Relaxed structures from a DFT study of hexafluoroacetylacetone (enol) adsorbed on bare Ni(111)

They can include metastable forms and reference structures, such as a clean host or a free molecule. Learned potentials proposed many of the starting structures, and made any amorphous part.

A slab (C5F6H2Ni64O2, net moment 49.1 μB), relaxed in r2SCAN+rVV10 with the first 32 atoms held:
79
Lattice="9.8011 0 0 -4.9006 8.488 0 0 0 27" pbc="T T F"
Ni 0 1.415 5
Ni 2.45 1.415 5
Ni 4.901 1.415 5
Ni 7.351 1.415 5
Ni -1.225 3.537 5
Ni 1.225 3.537 5
Ni 3.675 3.537 5
Ni 6.126 3.537 5
Ni -2.45 5.659 5
Ni 0 5.659 5
Ni 2.45 5.659 5
Ni 4.901 5.659 5
Ni -3.675 7.781 5
Ni -1.225 7.781 5
Ni 1.225 7.781 5
Ni 3.675 7.781 5
Ni 1.225 0.707 7.001
Ni 3.675 0.707 7.001
Ni 6.126 0.707 7.001
Ni 8.576 0.707 7.001
Ni 0 2.829 7.001
Ni 2.45 2.829 7.001
Ni 4.901 2.829 7.001
Ni 7.351 2.829 7.001
Ni -1.225 4.951 7.001
Ni 1.225 4.951 7.001
Ni 3.675 4.951 7.001
Ni 6.126 4.951 7.001
Ni -2.45 7.073 7.001
Ni 0 7.073 7.001
Ni 2.45 7.073 7.001
Ni 4.901 7.073 7.001
Ni -1.213 2.113 8.975
Ni 1.24 2.14 9.021
Ni 3.684 2.116 8.991
Ni 6.132 2.104 8.984
Ni -2.441 4.236 8.97
Ni 4.903 4.237 8.988
Ni 0.015 4.25 9.009
Ni 2.456 4.254 9.025
Ni -1.216 6.365 8.967
Ni 1.245 6.357 9.006
Ni 3.674 6.359 8.99
Ni 6.128 6.361 8.977
Ni -4.89 8.483 8.982
Ni -2.414 8.472 9.022
Ni 0.02 8.462 9.012
Ni 2.457 8.469 8.986
Ni -1.242 3.501 10.946
Ni -2.496 5.615 10.935
Ni -0.073 5.641 10.943
Ni 3.731 7.794 10.95
Ni 0.013 1.404 10.972
Ni 2.458 1.392 10.974
Ni 4.913 1.415 10.97
Ni 7.371 1.418 10.964
Ni 3.71 3.5 10.978
Ni 6.141 3.509 10.962
Ni 4.934 5.643 10.963
Ni -3.669 7.771 10.969
Ni 1.28 7.808 11.038
Ni 1.211 3.532 11.083
Ni 2.51 5.638 11.083
Ni -1.242 7.738 11.064
O -0.36 6.653 12.654
C 2.062 6.677 12.911
C 0.785 7.367 12.864
C 2.273 5.247 12.957
O 1.204 4.337 13.164
H 0.381 4.853 13.264
H 2.881 7.268 13.313
F 4.483 0.8 13.611
F 3.748 3.506 13.607
F 4.518 5.54 13.674
C 3.411 4.79 13.845
C 0.615 8.47 13.893
F 6.617 0.745 14.005
F 3.075 4.868 15.14
F 0.369 7.94 15.105

A slab (C5F6H2Ni64O2, net moment 49.1 μB), relaxed in r2SCAN+rVV10 with the first 32 atoms held:
79
Lattice="9.8011 0 0 -4.9006 8.488 0 0 0 27" pbc="T T F"
Ni 0 1.415 5
Ni 2.45 1.415 5
Ni 4.901 1.415 5
Ni 7.351 1.415 5
Ni -1.225 3.537 5
Ni 1.225 3.537 5
Ni 3.675 3.537 5
Ni 6.126 3.537 5
Ni -2.45 5.659 5
Ni 0 5.659 5
Ni 2.45 5.659 5
Ni 4.901 5.659 5
Ni -3.675 7.781 5
Ni -1.225 7.781 5
Ni 1.225 7.781 5
Ni 3.675 7.781 5
Ni 1.225 0.707 7.001
Ni 3.675 0.707 7.001
Ni 6.126 0.707 7.001
Ni 8.576 0.707 7.001
Ni 0 2.829 7.001
Ni 2.45 2.829 7.001
Ni 4.901 2.829 7.001
Ni 7.351 2.829 7.001
Ni -1.225 4.951 7.001
Ni 1.225 4.951 7.001
Ni 3.675 4.951 7.001
Ni 6.126 4.951 7.001
Ni -2.45 7.073 7.001
Ni 0 7.073 7.001
Ni 2.45 7.073 7.001
Ni 4.901 7.073 7.001
Ni 2.454 0.016 8.991
Ni 7.366 -0.001 8.975
Ni -1.199 2.122 9.022
Ni 1.234 2.131 9.019
Ni 3.664 2.109 9.004
Ni 6.134 2.113 8.984
Ni -2.409 4.215 9.023
Ni 0.021 4.225 9.03
Ni 2.456 4.229 8.991
Ni 4.91 4.222 8.989
Ni -3.655 6.353 8.978
Ni -1.213 6.357 8.983
Ni 1.234 6.355 8.982
Ni 3.688 6.353 8.975
Ni -4.885 8.482 8.965
Ni 0.004 8.485 8.98
Ni -3.647 7.71 10.932
Ni 3.674 7.742 10.939
Ni -0.013 1.315 10.972
Ni 4.915 1.402 10.975
Ni 7.337 1.392 10.957
Ni 3.728 3.538 10.96
Ni 6.144 3.518 10.977
Ni -2.437 5.635 10.964
Ni 4.927 5.639 10.96
Ni 0.007 5.709 10.963
Ni 2.493 5.686 10.955
Ni -1.211 7.784 10.955
Ni 1.241 7.792 10.954
Ni 2.435 1.388 11.087
Ni -1.197 3.516 11.144
Ni 1.288 3.613 11.086
C 1.732 1.483 12.906
O 0.373 1.036 12.964
C 1.851 2.94 12.95
O -0.564 3.373 13.023
C 0.703 3.812 13.003
H -0.187 1.833 13.236
H 2.785 3.336 13.339
F -0.022 6.03 13.483
F 2.113 5.635 13.665
C 0.888 5.086 13.812
F -2.409 7.899 13.789
C 2.526 0.743 13.966
F 3.815 1.128 13.97
F 0.724 4.828 15.114
F 2.033 0.987 15.194

The free adsorbate (C5F6H2O2), relaxed in r2SCAN+rVV10:
15
C5F6H2O2
O -2.014 0.066 -0.5
C -1.041 0.751 -0.168
C 0.266 0.229 0.065
C 0.435 -1.117 -0.077
O -0.514 -1.947 -0.416
C 1.766 -1.809 0.151
F 2.723 -0.931 0.467
F 2.146 -2.466 -0.951
F 1.663 -2.695 1.149
C -1.255 2.261 0.053
F -0.208 2.967 -0.405
F -2.353 2.694 -0.549
F -1.365 2.504 1.371
H 1.089 0.866 0.344
H -1.34 -1.373 -0.535

A slab (C5F6H2Ni64O2, net moment 39 μB), relaxed in rev-vdW-DF2 with the first 32 atoms held:
79
Lattice="9.8913 0 0 -4.9457 8.5661 0 0 0 27.2484" pbc="T T F"
Ni 0 1.428 5.046
Ni 2.472 1.428 5.046
Ni 4.946 1.428 5.046
Ni 7.419 1.428 5.046
Ni -1.236 3.57 5.046
Ni 1.236 3.57 5.046
Ni 3.709 3.57 5.046
Ni 6.182 3.57 5.046
Ni -2.473 5.711 5.046
Ni 0 5.711 5.046
Ni 2.473 5.711 5.046
Ni 4.946 5.711 5.046
Ni -3.709 7.853 5.046
Ni -1.236 7.853 5.046
Ni 1.236 7.853 5.046
Ni 3.709 7.853 5.046
Ni 1.236 0.714 7.065
Ni 3.709 0.714 7.065
Ni 6.182 0.714 7.065
Ni 8.655 0.714 7.065
Ni 0 2.855 7.065
Ni 2.472 2.855 7.065
Ni 4.946 2.855 7.065
Ni 7.419 2.855 7.065
Ni -1.236 4.997 7.065
Ni 1.236 4.997 7.065
Ni 3.709 4.997 7.065
Ni 6.182 4.997 7.065
Ni -2.473 7.138 7.065
Ni 0 7.138 7.065
Ni 2.473 7.138 7.065
Ni 4.946 7.138 7.065
Ni -1.228 2.132 9.062
Ni 3.71 2.137 9.068
Ni 6.185 2.129 9.065
Ni 1.245 2.159 9.099
Ni -2.469 4.277 9.058
Ni 0.008 4.295 9.094
Ni 2.47 4.3 9.117
Ni 4.945 4.277 9.066
Ni -1.235 6.427 9.059
Ni 1.252 6.421 9.101
Ni 3.698 6.415 9.085
Ni 6.176 6.426 9.06
Ni 0.012 8.546 9.098
Ni -4.94 8.564 9.069
Ni -2.445 8.553 9.108
Ni 2.472 8.554 9.074
Ni 4.948 1.435 11.047
Ni -1.26 3.535 11.046
Ni -2.529 5.676 11.03
Ni -0.081 5.683 11.047
Ni 0.003 1.421 11.071
Ni 2.476 1.412 11.07
Ni 7.431 1.434 11.06
Ni 3.728 3.543 11.058
Ni 6.184 3.549 11.06
Ni 1.222 3.556 11.149
Ni 4.964 5.698 11.051
Ni -3.714 7.848 11.066
Ni 3.748 7.866 11.052
Ni 2.519 5.691 11.242
Ni -1.256 7.818 11.172
Ni 1.276 7.89 11.16
O -0.362 6.718 12.76
C 2.067 6.742 13.038
C 0.78 7.434 12.995
C 2.25 5.309 13.149
O 1.175 4.43 13.369
H 0.338 4.955 13.363
H 2.893 7.341 13.437
F 4.455 0.722 13.844
F 3.718 3.557 13.861
F 4.514 5.6 13.867
C 3.394 4.858 14.052
C 0.594 8.513 14.064
F 6.621 0.757 14.161
F 0.422 7.923 15.276
F 3.039 4.992 15.352

A slab (C5F6H2Ni64O2, net moment 39.2 μB), relaxed in vdW-DF2 with the first 32 atoms held:
79
Lattice="10.2343 0 0 -5.1172 8.8632 0 0 0 28.1934" pbc="T T F"
Ni 0 1.478 5.221
Ni 2.558 1.478 5.221
Ni 5.118 1.478 5.221
Ni 7.676 1.478 5.221
Ni -1.279 3.693 5.221
Ni 1.279 3.693 5.221
Ni 3.837 3.693 5.221
Ni 6.397 3.693 5.221
Ni -2.558 5.909 5.221
Ni 0 5.909 5.221
Ni 2.558 5.909 5.221
Ni 5.118 5.909 5.221
Ni -3.837 8.125 5.221
Ni -1.279 8.125 5.221
Ni 1.279 8.125 5.221
Ni 3.837 8.125 5.221
Ni 1.279 0.738 7.31
Ni 3.837 0.738 7.31
Ni 6.397 0.738 7.31
Ni 8.955 0.738 7.31
Ni 0 2.954 7.31
Ni 2.558 2.954 7.31
Ni 5.118 2.954 7.31
Ni 7.676 2.954 7.31
Ni -1.279 5.17 7.31
Ni 1.279 5.17 7.31
Ni 3.837 5.17 7.31
Ni 6.397 5.17 7.31
Ni -2.558 7.386 7.31
Ni 0 7.386 7.31
Ni 2.558 7.386 7.31
Ni 5.118 7.386 7.31
Ni -1.273 2.212 9.372
Ni 1.285 2.227 9.386
Ni 3.832 2.216 9.377
Ni 6.395 2.207 9.375
Ni 5.111 4.429 9.379
Ni 7.676 4.429 9.371
Ni 0.003 4.458 9.412
Ni 2.553 4.468 9.443
Ni 3.812 6.636 9.416
Ni 6.386 6.65 9.373
Ni -1.276 6.651 9.38
Ni 1.292 6.651 9.438
Ni -2.529 8.845 9.428
Ni 0.01 8.844 9.409
Ni -5.114 8.86 9.375
Ni 2.551 8.854 9.384
Ni 0 1.475 11.447
Ni 2.549 1.467 11.446
Ni 5.106 1.5 11.419
Ni 7.689 1.497 11.439
Ni -1.307 3.664 11.433
Ni 3.842 3.672 11.438
Ni 6.39 3.679 11.444
Ni -2.63 5.874 11.415
Ni 5.121 5.898 11.436
Ni 3.876 8.149 11.417
Ni 1.261 3.661 11.459
Ni -0.08 5.867 11.462
Ni -3.852 8.122 11.45
Ni 1.33 8.203 11.548
Ni -1.318 8.099 11.551
Ni 2.593 5.883 11.76
O -0.251 6.996 13.206
C 0.914 7.692 13.465
C 2.161 6.939 13.675
C 2.263 5.54 13.873
H 0.349 5.233 14.011
H 3.019 7.53 13.971
O 1.172 4.709 14.119
F 4.774 0.782 14.2
F 3.722 3.683 14.374
F 4.61 5.716 14.409
C 0.713 8.821 14.493
F 6.949 0.749 14.616
C 3.461 5 14.655
F 0.459 8.287 15.738
F 3.224 5.08 16.004
